Relaxed structures: Pm-3m PrCd(111) on Fd-3m NdPt2(111)

1 cell of PrCd(111) on 1 of NdPt2(111), with [01-1] along [10-1]; the film is strained by +0.5% and +0.5% in the plane and −0.3% along its normal. The learned potential PET-MAD placed the film on the substrate, for up to three pairs of terminations. DFT then relaxed up to 6 Å on each side of the interface, with the rest of the substrate held and the rest of the film rigid, and the same atoms of each slab alone.

The interface (6 Cd, 6 Nd, 6 Pr and 12 Pt atoms), relaxed in r2SCAN+rVV10:
30
Lattice="5.473 0 0 -2.7365 4.7397 0 0 0 40.32" pbc="T T F"
Nd -0.001 0.01 7.183
Pt 2.743 0.013 8.707
Pt 1.388 2.369 8.71
Pt 4.107 2.363 8.703
Nd 0.001 0.004 10.473
Pt 0 3.16 10.992
Nd 2.734 1.583 11.558
Pt 0 1.58 13.257
Pt -1.368 3.95 13.257
Pt 1.368 3.95 13.257
Nd 2.743 1.577 14.912
Pt 5.468 0.003 15.496
Nd -0.003 3.163 15.938
Pt 1.37 0.79 17.728
Pt 4.108 0.791 17.737
Pt 2.74 3.162 17.73
Nd -0.001 3.164 19.17
Pt 2.729 1.587 20.043
Pr 5.466 0.008 20.621
Cd -0.004 3.167 22.294
Pr 2.728 1.59 22.975
Cd 5.461 0.012 24.135
Pr -0.017 3.176 25.417
Cd 2.728 1.591 26.422
Pr 5.464 0.011 27.529
Cd -0.011 3.171 28.712
Pr 2.728 1.585 29.739
Cd 5.467 0 31.114
Pr -0.003 3.162 32.043
Cd 2.735 1.586 32.891

The slab of Fd-3m NdPt2(111) alone (6 Nd and 12 Pt atoms), relaxed in r2SCAN+rVV10:
18
Lattice="5.473 0 0 -2.7365 4.7397 0 0 0 25.92" pbc="T T F"
Nd -0.001 0.01 6.568
Pt 2.743 0.013 8.092
Pt 1.388 2.369 8.095
Pt 4.107 2.363 8.088
Nd 0.001 0.004 9.858
Pt 0 3.16 10.377
Nd 2.734 1.583 10.943
Pt 0 1.58 12.642
Pt -1.368 3.95 12.642
Pt 1.368 3.95 12.642
Nd 2.737 1.581 14.29
Pt 5.468 0.004 14.853
Nd -0.009 3.166 15.431
Pt 1.375 0.801 17.021
Pt 4.094 0.794 17.033
Pt 2.74 3.151 17.021
Nd 0.044 3.138 18.812
Pt 2.725 1.588 19.235

The strained slab of Pm-3m PrCd(111) alone (6 Cd and 6 Pr atoms), relaxed in r2SCAN+rVV10:
12
Lattice="5.473 0 0 -2.7365 4.7397 0 0 0 25.6" pbc="T T F"
Pr -2.706 4.726 6.969
Cd 0.035 3.144 7.862
Pr 2.731 1.589 9.044
Cd 5.456 0.018 10.16
Pr -0.01 3.175 11.241
Cd 2.733 1.593 12.326
Pr -0.003 0.013 13.434
Cd -0.006 3.172 14.617
Pr 2.733 1.586 15.644
Cd 0 0.002 17.019
Pr 0.003 3.164 17.948
Cd 2.74 1.588 18.796

The interface (6 Cd, 6 Nd, 6 Pr and 12 Pt atoms), relaxed in r2SCAN+rVV10:
30
Lattice="5.473 0 0 -2.7365 4.7397 0 0 0 40.32" pbc="T T F"
Nd -0.001 0.01 6.976
Pt 2.743 0.013 8.501
Pt 1.388 2.369 8.504
Pt 4.107 2.363 8.496
Nd 0.001 0.004 10.266
Pt 0 3.16 10.786
Nd 2.734 1.583 11.352
Pt 0 1.58 13.05
Pt -1.368 3.95 13.05
Pt 1.368 3.95 13.05
Nd 2.739 1.578 14.732
Pt 5.469 0.003 15.247
Nd -0.004 3.162 15.892
Pt 1.353 0.783 17.447
Pt 2.737 3.176 17.446
Pt 4.12 0.779 17.462
Nd -0.01 3.166 19.377
Pt 2.718 1.591 19.586
Cd 5.467 0.004 20.577
Pr 2.715 1.592 22.243
Cd -0.025 3.174 23.144
Pr 5.451 0.013 24.315
Cd 2.709 1.596 25.523
Pr -0.036 3.181 26.511
Cd 5.436 0.021 27.619
Pr 2.694 1.597 28.757
Cd -0.04 3.18 29.925
Pr 5.434 0.017 31.032
Cd 2.697 1.595 32.119
Pr -0.041 3.171 33.144

The strained slab of Pm-3m PrCd(111) alone (6 Cd and 6 Pr atoms), relaxed in r2SCAN+rVV10:
12
Lattice="5.473 0 0 -2.7365 4.7397 0 0 0 25.6" pbc="T T F"
Cd 5.439 0.017 6.898
Pr 2.692 1.602 7.803
Cd -0.039 3.179 8.693
Pr 5.449 0.009 9.997
Cd 2.714 1.588 11.067
Pr -0.027 3.17 12.159
Cd 5.446 0.01 13.267
Pr 2.704 1.586 14.405
Cd -0.03 3.169 15.573
Pr 5.444 0.006 16.68
Cd 2.706 1.583 17.768
Pr -0.031 3.16 18.793

The interface (6 Cd, 6 Nd, 6 Pr and 12 Pt atoms), relaxed in r2SCAN+rVV10:
30
Lattice="5.473 0 0 -2.7365 4.7397 0 0 0 40.32" pbc="T T F"
Pt 0.013 3.182 7.24
Nd 2.734 1.586 7.521
Pt -0.008 1.581 9.463
Pt 1.375 3.941 9.472
Pt -1.364 3.956 9.468
Nd 2.735 1.58 11.071
Pt 2.736 4.738 11.706
Nd -0.004 3.16 12.263
Pt 1.368 0.79 13.952
Pt 4.105 0.79 13.952
Pt 2.736 3.16 13.952
Nd 0.002 3.157 15.675
Pt 2.735 1.578 16.182
Nd 5.465 0.002 16.617
Pt -0.01 4.729 18.448
Pt -1.369 2.375 18.45
Pt 1.356 2.371 18.454
Nd 2.73 4.736 19.81
Cd 2.732 1.574 20.85
Pr 0 3.151 21.5
Cd 2.717 4.738 22.998
Pr 2.72 1.575 24.009
Cd -0.016 3.152 25.031
Pr 2.71 4.737 26.228
Cd 2.71 1.577 27.335
Pr -0.032 3.154 28.474
Cd 2.707 4.737 29.642
Pr 2.708 1.573 30.748
Cd -0.03 3.151 31.836
Pr 2.706 4.728 32.861

The slab of Fd-3m NdPt2(111) alone (6 Nd and 12 Pt atoms), relaxed in r2SCAN+rVV10:
18
Lattice="5.473 0 0 -2.7365 4.7397 0 0 0 25.92" pbc="T T F"
Pt 0.013 3.182 6.564
Nd 2.734 1.586 6.845
Pt -0.008 1.581 8.787
Pt 1.375 3.941 8.796
Pt -1.364 3.956 8.792
Nd 2.735 1.58 10.396
Pt 2.736 4.738 11.03
Nd -0.004 3.16 11.588
Pt 1.368 0.79 13.276
Pt 4.105 0.79 13.276
Pt 2.736 3.16 13.276
Nd 0.002 3.16 14.945
Pt 2.733 1.584 15.513
Nd 5.467 0.002 15.975
Pt 1.269 2.25 17.718
Pt -1.428 2.515 17.713
Pt 0.145 4.726 17.716
Nd 2.728 4.732 19.193
